Relaxed structures from a DFT study of interstitial O in amorphous In-Ga-Zn oxide (In:Ga:Zn = 2:1:2)

They can include metastable forms and reference structures, such as a clean host or a free molecule. Learned potentials proposed many of the starting structures, and made any amorphous part.

A periodic cell (Ga14In28O92Zn28, charge -2), relaxed in r2SCAN:
162
Lattice="12.7228 0 0 0 12.7228 0 0 0 12.7228" pbc="T T T"
Zn 5.849 5.629 0.089
O 4.874 9.094 0.21
Zn 8.903 0.851 0.278
In 8.061 3.688 0.347
Zn 0.984 6.762 0.298
Ga 4.736 11.153 0.292
Ga 1.953 12.662 0.325
O 3.337 3.859 0.407
O 5.213 0.53 0.468
O 12.57 2.576 0.465
O 7.735 9.109 0.539
Ga 1.668 2.905 0.596
In 8.496 6.995 0.572
Zn 1.463 9.711 0.646
O 2.95 11.154 0.712
O 7.946 12.007 0.884
O 12.446 8.099 1.107
Ga 11.407 12.28 1.073
In 4.772 2.496 1.204
O 6.173 4.062 1.165
O 9.277 5.113 1.17
O 2.525 1.392 1.287
O 10.543 10.584 1.265
Ga 8.657 10.465 1.427
O 0.482 12.125 1.356
O 6.493 6.785 1.542
O 2.543 6.852 1.546
O 7.877 1.965 1.681
O 10.446 0.82 1.994
Zn 3.12 5.068 1.987
In 5.922 8.807 2.034
Zn 11.665 2.407 2.142
O 5.421 10.979 2.069
In 6.49 0.19 2.181
O 1.469 3.989 2.237
O 9.617 7.598 2.36
Ga 11.463 7.81 2.614
O 1.773 9.589 2.639
Zn 3.57 10.72 2.926
Zn 1.201 0.043 3.036
Ga 2.584 7.93 3.039
In 9.84 5.366 3.114
O 5.125 1.664 3.194
O 8.666 10.257 3.27
O 10.509 3.393 3.389
O 4.372 4.875 3.384
O 11.736 6.184 3.384
O 4.206 8.747 3.406
In 8.956 1.849 3.505
In 6.207 5.866 3.501
O 0.265 1.701 3.617
Zn 10.54 10.819 3.745
O 6.795 8.065 3.813
O 7.57 0.289 3.939
Ga 1.246 3.262 3.867
O 11.615 9.107 3.912
O 12.238 11.797 3.918
Zn 8.683 8.306 3.951
O 2.785 12.157 3.993
Zn 0.612 10.17 4.068
O 8.08 5.33 4.19
Zn 3.609 1.176 4.409
O 1.848 7.237 4.558
Zn 0.209 6.14 4.882
Zn 6.037 2.098 5.026
O 2.611 2.79 5.006
In 7.784 11.299 5.04
O 0.268 4.221 5.133
O 5.838 10.6 5.098
In 12.022 0.667 5.245
O 10.16 1.444 5.188
Zn 3.808 4.539 5.207
O 7.823 2.729 5.345
Zn 11.144 3.389 5.353
In 5.442 8.459 5.385
O 5.362 6.312 5.489
O 9.438 7.721 5.591
O 9.765 10.732 5.602
O 4.796 0.791 6.042
Zn 8.294 4.563 5.973
In 11.149 8.829 6.004
O 0.653 9.931 6.016
O 5.149 3.47 6.279
In 4.346 11.413 6.283
O 12.516 7.27 6.44
In 1.864 8.256 6.397
Zn 8.818 1.657 6.627
O 10.124 4.448 6.562
O 3.787 9.158 6.564
O 2.643 5.15 6.813
O 8.051 12.545 6.841
O 12.343 2.199 6.85
In 1.296 3.505 6.97
Zn 8.231 7.386 6.99
O 11.784 12.345 7.001
O 6.678 8.595 7.2
In 5.558 5.269 7.353
O 2.806 11.934 7.509
O 7.606 5.628 7.615
In 0.863 11.416 7.557
In 9.906 11.477 7.602
In 4.429 2.008 7.823
O 10.703 9.561 7.884
O 5.426 11.138 8.159
O 9.873 1.901 8.26
Zn 12.596 6.662 8.261
Ga 6.899 12.236 8.284
Ga 11.704 1.152 8.422
O 2.433 2.415 8.363
O 12.694 4.726 8.364
Ga 2.846 6.024 8.447
O 4.511 6.743 8.385
O 1.714 7.54 8.414
In 10.623 3.914 8.486
In 4.89 8.798 8.565
O 6.293 1.186 8.841
Zn 7.663 9.229 8.889
O 0.617 0.429 9.026
O 4.915 3.897 8.972
O 8.972 7.718 9.007
O 8.208 11.062 8.989
O 0.364 10.326 9.202
Zn 3.756 11.519 9.324
O 10.732 12.418 9.381
O 8.252 3.695 9.505
Ga 10.481 8.749 9.483
Zn 6.501 3.126 9.719
O 3.376 9.687 9.707
In 8.256 5.817 9.78
O 3.865 0.64 9.872
Ga 2.081 1.263 9.937
O 11.817 2.629 9.941
O 11.967 7.661 9.899
O 2.364 5.201 9.972
O 10.32 5.34 9.971
Zn 8.945 1.958 10.111
O 6.363 8.509 10.072
In 1.466 8.917 10.151
In 0.624 4.116 10.322
Zn 9.267 11.758 10.611
In 12.445 11.792 10.604
O 10.177 10.007 10.819
O 8.01 0.474 10.99
In 3.88 4.107 10.963
In 5.793 0.632 11.079
Ga 11.279 6.34 11.13
O 1.98 2.754 11.196
O 1.516 0.022 11.323
O 5.556 2.738 11.416
O 5.563 11.265 11.384
O 4.496 6.025 11.626
Zn 6.411 9.456 11.666
Zn 11.37 2.05 11.783
O 0.022 5.52 11.841
O 7.625 5.671 11.77
O 0.224 10.175 11.919
O 11.085 0.037 12.034
O 9.463 2.505 12.015
O 1.97 8.169 12.005
O 10.176 7.448 12.068
Zn 3.786 7.633 12.255
In 11.207 9.228 12.49

A periodic cell (Ga14In28O92Zn28, charge -2), relaxed in HSE06:
162
Lattice="12.7228 0 0 0 12.7228 0 0 0 12.7228" pbc="T T T"
Zn 5.92 5.656 0.041
O 4.858 9.067 0.237
Ga 1.824 12.623 0.2
In 8.157 3.682 0.311
Zn 0.946 6.773 0.322
Ga 4.669 11.076 0.291
O 2.87 11.149 0.391
O 5.24 0.617 0.505
Zn 9.083 0.869 0.535
O 12.515 2.616 0.45
O 3.334 3.775 0.466
Ga 1.639 2.858 0.621
In 8.519 7.004 0.575
O 7.718 9.126 0.569
Zn 1.436 9.725 0.647
O 7.964 12.052 0.853
O 6.28 4.067 1.066
O 9.338 5.119 1.139
O 12.432 8.125 1.13
Ga 11.403 12.188 1.061
In 4.882 2.567 1.184
O 10.508 10.523 1.24
O 2.327 1.274 1.31
O 0.453 11.962 1.327
Ga 8.639 10.49 1.432
O 6.525 6.793 1.548
O 2.522 6.849 1.573
O 7.952 2.025 1.75
O 10.507 0.771 2.007
Zn 3.103 5.054 1.98
In 5.924 8.804 2.035
O 5.358 10.998 2.063
In 6.489 0.195 2.164
Zn 11.662 2.41 2.151
O 1.455 3.967 2.249
O 9.61 7.599 2.371
Ga 11.449 7.844 2.634
O 1.823 9.611 2.635
Zn 1.24 0.157 2.874
Ga 2.599 7.947 3.045
In 9.854 5.378 3.094
Zn 3.62 10.709 3.092
O 5.147 1.701 3.161
O 4.412 4.918 3.345
O 8.644 10.323 3.276
O 10.51 3.41 3.401
O 11.727 6.221 3.407
O 4.226 8.758 3.436
In 6.231 5.916 3.518
O 0.253 1.718 3.63
In 8.93 1.918 3.59
O 6.789 8.099 3.819
Zn 10.514 10.844 3.787
O 7.544 0.319 3.942
Ga 1.254 3.259 3.888
Zn 8.677 8.375 3.942
O 11.618 9.137 3.932
O 12.203 11.816 3.881
O 2.732 12.196 3.919
Zn 0.63 10.249 4.037
O 8.095 5.319 4.163
Zn 3.619 1.151 4.362
O 1.9 7.255 4.58
Zn 0.255 6.155 4.866
Zn 6.059 2.105 4.973
O 2.637 2.791 4.997
O 0.302 4.237 5.147
In 7.775 11.4 5.13
In 12.024 0.647 5.218
O 10.176 1.449 5.2
Zn 3.822 4.565 5.161
O 5.869 10.639 5.173
O 7.842 2.734 5.367
Zn 11.183 3.401 5.353
In 5.458 8.487 5.411
O 5.372 6.346 5.479
O 9.433 7.761 5.577
O 9.708 10.78 5.62
O 4.788 0.82 5.977
Zn 8.33 4.573 5.961
In 11.174 8.79 5.986
O 0.749 9.974 5.986
O 5.197 3.533 6.2
O 12.559 7.287 6.422
In 1.916 8.302 6.398
In 4.537 11.477 6.493
O 10.159 4.456 6.563
O 3.844 9.175 6.618
Zn 8.846 1.656 6.658
O 12.373 2.201 6.834
O 2.673 5.096 6.826
In 1.319 3.487 6.988
Zn 8.252 7.384 6.99
O 11.817 12.334 6.975
O 8.039 12.615 7
O 6.67 8.556 7.215
In 5.578 5.311 7.331
In 0.935 11.435 7.531
In 4.4 2.155 7.647
O 7.622 5.615 7.594
In 9.94 11.449 7.599
O 2.899 11.899 7.595
O 10.797 9.546 7.846
Zn 12.643 6.662 8.232
O 9.927 1.957 8.268
Ga 11.745 1.145 8.395
O 2.468 2.354 8.375
O 0.015 4.72 8.375
Ga 2.868 5.998 8.442
O 4.513 6.741 8.374
O 1.748 7.531 8.386
O 5.546 11.188 8.356
In 10.721 3.914 8.458
In 4.913 8.76 8.601
Ga 7.029 12.344 8.613
O 5.927 1.239 8.815
O 0.655 0.393 8.944
O 4.854 3.986 8.91
Zn 7.658 9.179 8.89
O 8.348 10.92 8.938
O 9.001 7.671 8.985
O 0.465 10.323 9.172
Ga 10.491 8.73 9.431
Zn 3.767 11.444 9.408
O 10.752 12.442 9.353
O 8.119 3.671 9.563
Zn 6.369 3.064 9.661
In 8.266 5.764 9.753
O 3.425 9.593 9.775
O 11.879 2.608 9.94
O 11.95 7.617 9.857
Ga 1.999 1.254 9.979
O 2.344 5.22 9.975
O 10.31 5.259 9.98
Zn 8.902 1.956 10.051
O 6.381 8.476 10.101
In 1.495 8.885 10.142
O 7.778 0.335 10.345
O 3.585 0.362 10.361
In 0.615 4.136 10.366
In 12.365 11.704 10.543
Zn 9.289 11.747 10.58
O 10.269 9.998 10.767
In 3.836 4.116 10.97
In 5.578 0.641 11.094
Ga 11.252 6.329 11.098
O 1.991 2.799 11.203
O 1.001 0.333 11.405
O 5.428 2.736 11.382
O 5.635 11.276 11.489
Zn 11.422 1.905 11.74
O 4.45 5.988 11.705
Zn 6.408 9.456 11.675
O 12.713 5.535 11.841
O 7.681 5.714 11.754
O 0.216 10.149 11.868
O 9.381 2.332 11.96
O 1.934 8.139 12.001
O 10.903 12.659 12.043
O 10.182 7.448 12.058
Zn 3.745 7.618 12.28
In 11.214 9.209 12.467

A periodic cell (Ga14In28O91Zn28), relaxed in r2SCAN:
161
Lattice="12.7228 0 0 0 12.7228 0 0 0 12.7228" pbc="T T T"
Zn 5.921 5.667 0.04
Zn 8.877 0.853 0.191
O 4.905 9.025 0.19
Ga 4.649 10.944 0.242
Zn 0.948 6.762 0.306
In 8.14 3.731 0.378
Ga 1.879 12.568 0.387
O 5.291 0.81 0.473
O 12.559 2.564 0.5
O 7.751 9.126 0.545
O 3.361 3.735 0.556
In 8.553 7.007 0.591
Ga 1.659 2.799 0.701
Zn 1.355 9.667 0.727
O 2.905 11.07 0.721
O 7.983 12.021 0.917
O 12.457 8.134 1.133
Ga 11.4 12.257 1.093
O 6.24 4.14 1.225
O 9.331 5.145 1.233
O 10.542 10.559 1.293
Ga 8.673 10.465 1.447
O 0.445 11.958 1.424
O 2.37 1.247 1.464
In 4.867 2.605 1.469
O 6.538 6.808 1.516
O 2.494 6.852 1.581
O 7.904 1.977 1.673
O 10.513 0.818 2.05
Zn 3.036 5.069 1.99
In 5.953 8.798 2.043
O 5.39 10.981 2.004
In 6.475 0.16 2.118
Zn 11.722 2.466 2.189
O 1.47 3.915 2.325
O 9.645 7.633 2.388
Ga 11.489 7.848 2.653
O 1.767 9.549 2.725
Zn 3.563 10.725 2.94
Zn 1.204 0.117 3.039
Ga 2.614 7.929 3.064
In 9.859 5.392 3.187
O 5.118 1.579 3.286
O 8.658 10.289 3.296
In 9.093 1.747 3.377
O 10.528 3.405 3.429
O 4.307 4.973 3.404
In 6.25 5.787 3.394
O 11.767 6.219 3.424
O 4.243 8.75 3.407
O 0.221 1.72 3.683
O 6.821 8.008 3.816
Zn 10.569 10.818 3.757
O 7.524 0.359 3.965
Ga 1.303 3.208 3.976
Zn 8.697 8.338 3.966
O 11.675 9.136 3.955
O 12.216 11.841 3.973
Zn 0.658 10.287 4.124
O 2.764 12.102 4.05
O 8.057 5.21 4.199
Zn 3.573 1.134 4.498
O 2.086 7.072 4.645
Zn 0.218 6.138 4.922
Zn 6.254 1.662 4.974
Zn 3.48 5.557 5.066
O 5.867 10.627 5.087
In 7.819 11.326 5.059
O 10.023 1.486 5.231
O 2.543 2.624 5.192
O 0.325 4.242 5.187
In 11.925 0.71 5.279
Zn 11.177 3.439 5.372
In 5.513 8.503 5.373
O 5.304 6.32 5.457
O 9.478 7.699 5.574
O 9.783 10.734 5.617
O 7.454 2.798 5.869
Zn 8.297 4.534 6.03
In 11.158 8.844 6.012
O 4.841 0.758 6.064
O 0.772 10.002 6.057
In 4.333 11.35 6.288
O 12.591 7.324 6.434
In 1.878 8.29 6.456
O 10.146 4.507 6.557
O 3.824 9.137 6.568
Zn 8.744 1.693 6.747
O 2.679 5.2 6.821
O 12.301 2.25 6.893
O 8.04 12.514 6.874
In 1.381 3.459 6.985
Zn 8.307 7.381 7.004
O 11.797 12.367 7.028
O 6.695 8.547 7.196
In 5.59 5.338 7.263
O 2.893 12.115 7.539
O 7.608 5.662 7.614
In 0.932 11.504 7.584
In 9.925 11.468 7.621
In 4.191 1.527 7.947
O 10.707 9.544 7.891
O 5.059 3.515 7.994
O 5.401 11.043 8.174
O 9.878 1.935 8.319
Zn 12.634 6.666 8.258
Ga 6.894 12.122 8.308
In 10.722 3.912 8.447
O 0.042 4.741 8.375
Ga 11.694 1.157 8.458
O 2.369 2.416 8.521
Ga 2.882 6.015 8.489
O 4.574 6.678 8.472
O 1.758 7.521 8.46
In 4.916 8.762 8.589
O 6.195 0.99 8.912
Zn 7.692 9.17 8.902
O 8.996 7.678 9.02
O 8.22 11.006 9.017
O 0.597 0.409 9.069
O 0.411 10.338 9.176
Zn 6.409 3.041 9.254
O 10.709 12.416 9.395
O 8.137 3.686 9.489
Ga 10.487 8.733 9.493
Zn 3.823 11.444 9.467
O 3.383 9.63 9.732
In 8.265 5.76 9.783
O 11.975 7.644 9.883
O 3.768 0.573 9.967
O 11.867 2.615 9.964
O 2.463 5.066 9.953
O 10.324 5.275 9.974
Ga 1.99 1.244 10.069
Zn 8.909 2.038 10.144
O 6.378 8.512 10.102
In 1.442 8.921 10.189
In 0.655 4.093 10.337
In 12.386 11.742 10.605
Zn 9.25 11.771 10.617
O 10.193 10.012 10.815
O 8.009 0.506 11.018
O 5.491 2.865 11.015
In 5.785 0.719 11.123
Ga 11.286 6.312 11.102
In 3.805 4.041 11.171
O 1.954 2.735 11.339
O 1.395 0.027 11.411
O 5.532 11.308 11.422
O 4.431 5.963 11.73
Zn 6.487 9.484 11.671
Zn 11.388 2.038 11.798
O 0.045 5.52 11.82
O 7.685 5.665 11.802
O 0.214 10.133 11.896
O 9.489 2.54 12.019
O 1.952 8.15 12.028
O 11.037 0.025 12.066
O 10.202 7.431 12.055
Zn 3.747 7.606 12.272
In 11.188 9.219 12.495
